Relaxed structures: Pm-3m SrTl(110) on P21/c HfO2(10-1)

3 cells of SrTl(110) on 2 of HfO2(10-1), with [1-11] along [101]; the film is strained by +4.7% and −4.1% in the plane and −0.3% along its normal. The learned potential PET-MAD placed the film on the substrate, for up to three pairs of terminations. DFT then relaxed up to 6 Å on each side of the interface, with the rest of the substrate held and the rest of the film rigid, and the same atoms of each slab alone.

The interface (40 Hf, 80 O, 15 Sr and 15 Tl atoms), relaxed in r2SCAN+rVV10:
150
Lattice="0 6.7011 0 -10.3409 0 0 0 0 48" pbc="T T F"
O -5.58 5.865 7.244
O -0.41 5.865 7.244
Hf -5.343 0.942 8.181
Hf -0.172 0.942 8.181
O -6.394 2.889 8.151
O -1.224 2.889 8.151
O -9.11 2.549 8.364
O -3.94 2.549 8.364
Hf -10.25 4.399 8.559
Hf -5.08 4.399 8.559
O -9.373 6.367 9.203
O -4.202 6.367 9.203
O -6.844 0.722 9.411
O -1.673 0.722 9.411
Hf -7.598 2.687 9.85
Hf -2.427 2.687 9.85
O -6.49 4.677 10.054
O -1.319 4.677 10.054
O -9.009 4.205 10.392
O -3.838 4.205 10.392
Hf -7.963 6.146 10.604
Hf -2.792 6.146 10.604
O -8.628 1.393 11.131
O -3.457 1.393 11.131
O -6.049 2.514 11.325
O -0.878 2.514 11.325
Hf -5.387 4.398 11.968
Hf -0.217 4.398 11.968
O -6.411 6.389 12.12
O -1.241 6.389 12.12
O -9.086 5.922 12.389
O -3.916 5.922 12.389
Hf -10.132 1.22 12.496
Hf -4.962 1.22 12.496
O -9.493 3.136 13.16
O -4.323 3.136 13.16
O -6.908 4.235 13.323
O -1.737 4.235 13.323
Hf -7.542 6.173 13.957
Hf -2.371 6.173 13.957
O -6.504 1.446 14.098
O -1.334 1.446 14.098
O -9.007 0.967 14.36
O -3.837 0.967 14.36
Hf -7.97 2.941 14.5
Hf -2.799 2.941 14.5
O -8.604 4.879 15.135
O -3.433 4.879 15.135
O -6.018 5.977 15.297
O -0.848 5.977 15.297
Hf -5.385 1.214 15.932
Hf -0.214 1.214 15.932
O -6.422 3.188 16.072
O -1.252 3.188 16.072
O -9.089 2.709 16.334
O -3.919 2.709 16.334
Hf -10.127 4.683 16.475
Hf -4.956 4.683 16.475
O -9.493 6.621 17.109
O -4.323 6.621 17.109
O -6.908 1.018 17.272
O -1.737 1.018 17.272
Hf -7.542 2.956 17.906
Hf -2.371 2.956 17.906
O -6.504 4.93 18.046
O -1.334 4.93 18.046
O -9.007 4.452 18.309
O -3.837 4.452 18.309
Hf -7.97 6.426 18.449
Hf -2.799 6.426 18.449
O -8.604 1.662 19.084
O -3.433 1.662 19.084
O -6.018 2.761 19.246
O -0.848 2.761 19.246
Hf -5.385 4.698 19.881
Hf -0.214 4.698 19.881
O -6.422 6.673 20.021
O -1.252 6.673 20.021
O -9.089 6.194 20.283
O -3.919 6.194 20.283
Hf -10.127 1.467 20.424
Hf -4.956 1.467 20.424
O -9.493 3.404 21.058
O -4.323 3.404 21.058
O -6.908 4.503 21.221
O -1.737 4.503 21.221
Hf -7.55 6.428 21.878
Hf -2.374 6.432 21.879
O -6.511 1.708 21.979
O -1.323 1.707 22.018
O -3.821 1.24 22.246
O -9.009 1.24 22.282
Hf -7.971 3.225 22.398
Hf -2.792 3.226 22.383
O -3.442 5.133 23.03
O -8.639 5.133 23.055
O -6.035 6.249 23.223
O -0.899 6.27 23.302
Hf -5.368 1.487 23.786
Hf -0.211 1.475 23.866
O -6.402 3.425 23.936
O -1.227 3.437 23.982
O -9.062 2.961 24.304
O -3.882 2.974 24.251
Hf -10.158 4.973 24.495
Hf -4.973 4.952 24.461
O -4.262 0.196 24.95
O -9.411 0.214 25.036
O -6.732 1.304 25.236
O -1.565 1.322 25.392
Hf -7.621 3.25 25.762
Hf -2.455 3.26 25.759
O -6.522 5.078 25.886
O -1.351 5.157 26.04
O -9.008 4.727 26.229
O -3.826 4.734 26.237
Hf -2.863 0.042 26.343
Hf -7.837 6.636 26.264
O -3.441 1.994 26.956
O -8.15 1.859 27.114
Sr -0.15 5.234 28.256
Sr -4.189 3.606 28.67
Tl -7.308 5.245 29.218
Tl -0.903 2.197 29.285
Tl -3.212 0.063 29.411
Sr -7.715 1.813 29.374
Tl -9.613 0.321 31.643
Tl -2.183 4.868 31.728
Sr -5.622 6.058 31.974
Sr -9.209 3.79 32.103
Sr -2.383 1.603 32.224
Tl -5.757 2.73 32.156
Tl -4.017 0.431 34.89
Sr -7.464 1.548 34.89
Tl -0.57 2.665 34.89
Sr -4.017 3.782 34.89
Tl -7.464 4.899 34.89
Sr -0.57 6.015 34.89
Sr -2.295 1.543 37.67
Sr -9.189 3.777 37.67
Sr -5.742 6.011 37.67
Tl -9.186 0.428 37.9
Tl -5.739 2.662 37.9
Tl -2.292 4.896 37.9
Tl -4.033 0.445 40.412
Tl -0.586 2.679 40.412
Tl -7.479 4.912 40.412
Sr -7.471 1.56 40.711
Sr -4.024 3.794 40.711
Sr -0.577 6.028 40.711

The strained slab of Pm-3m SrTl(110) alone (15 Sr and 15 Tl atoms), relaxed in r2SCAN+rVV10:
30
Lattice="0 6.7011 0 -10.3409 0 0 0 0 25.6" pbc="T T F"
Sr -7.439 1.58 6.981
Sr -3.993 3.812 6.992
Sr -0.552 6.055 6.981
Tl -4.003 0.464 7.256
Tl -0.541 2.705 7.259
Tl -7.455 4.934 7.261
Tl -9.145 0.451 9.796
Tl -5.71 2.682 9.801
Tl -2.247 4.919 9.8
Sr -2.265 1.568 10.017
Sr -9.157 3.801 10.023
Sr -5.708 6.034 10.02
Tl -3.992 0.458 12.799
Sr -7.439 1.575 12.799
Tl -0.545 2.692 12.799
Sr -3.992 3.808 12.799
Tl -7.439 4.925 12.799
Sr -0.545 6.042 12.799
Sr -2.27 1.57 15.579
Sr -9.164 3.804 15.579
Sr -5.717 6.037 15.579
Tl -9.161 0.455 15.809
Tl -5.714 2.688 15.809
Tl -2.267 4.922 15.809
Tl -4.008 0.472 18.32
Tl -0.56 2.705 18.32
Tl -7.454 4.939 18.32
Sr -7.446 1.587 18.619
Sr -3.999 3.821 18.619
Sr -0.552 6.054 18.619
